Relaxed surfaces of PrTiN2 (R-3m)

Miller indices refer to the conventional cell with roughly a = 3.2 Å, c = 16.6 Å. A slab's termination, or an adsorbate's site, needn't be the most stable one. Unless it was free, the lattice is the bulk crystal's, which may come from another functional.

A (10-14) slab (14 N, 7 Pr and 7 Ti atoms), relaxed in r2SCAN:
28
Lattice="3.2461 0 0 0 6.7703 0 0 0 29.9441" pbc="T T F"
Pr 1.623 1.999 7.748
N 0 4.013 7.909
N 0 0.099 8.069
Ti 1.623 5.441 8.218
N 1.623 5.573 10.114
N 1.623 1.686 10.208
Ti 0 0.322 10.254
Pr 0 3.567 10.332
N 0 0.451 12.427
Pr 1.623 5.255 12.618
Ti 1.623 1.871 12.766
N 0 3.283 12.851
N 1.623 1.95 14.785
Pr 0 0 14.972
Ti 0 3.385 14.972
N 1.623 4.82 15.159
N 0 3.487 17.093
Ti 1.623 4.9 17.178
Pr 1.623 1.516 17.326
N 0 6.32 17.517
Pr 0 3.203 19.612
N 1.623 5.084 19.736
Ti 0 6.448 19.69
N 1.623 1.198 19.831
Ti 1.623 1.33 21.726
N 0 6.671 21.875
N 0 2.757 22.035
Pr 1.623 4.772 22.196

A (10-11) slab (24 N, 12 Pr and 12 Ti atoms), relaxed in r2SCAN:
48
Lattice="5.9414 0 0 1.7735 6.2452 0 0 0 32.1988" pbc="T T F"
Pr 2.247 5.937 7.458
N 2.126 0.747 8.48
N 3.227 4.165 8.577
N 4.833 0.298 9.289
Ti 3.886 2.461 9.395
Ti 4.704 5.421 9.398
N 5.45 3.49 9.955
Pr 0.832 1.468 10.365
Pr 1.657 4.552 10.472
N 3.093 2.494 11.138
N 4.006 5.682 11.183
Ti 4.747 3.706 12.072
Ti 3.836 0.595 12.197
N 5.464 1.806 12.665
N 6.349 4.961 12.698
Pr 1.738 2.889 13.297
Pr 2.621 6.004 13.291
N 3.094 0.809 13.97
N 3.982 3.929 13.975
Ti 5.635 5.118 14.743
Ti 4.766 2.039 14.776
N 5.489 0.137 15.454
N 6.366 3.247 15.459
Pr 1.779 1.183 16.098
Pr 2.655 4.307 16.1
N 4.009 2.242 16.74
N 4.886 5.353 16.745
Ti 5.609 3.45 17.423
Ti 4.74 0.371 17.456
N 0.452 1.561 18.224
N 1.34 4.681 18.228
Pr 2.696 2.601 18.902
Pr 3.586 5.731 18.908
N 4.026 0.529 19.501
N 4.911 3.684 19.534
Ti 6.539 4.895 20.002
Ti 5.628 1.783 20.127
N 2.201 6.053 21.016
N 1.341 2.995 21.061
Pr 2.776 0.937 21.727
Pr 3.601 4.022 21.833
N 4.925 2 22.244
Ti 5.671 0.069 22.801
Ti 6.489 3.028 22.803
N 5.542 5.192 22.909
N 1.206 1.324 23.622
N 2.307 4.743 23.719
Pr 3.96 5.798 24.741
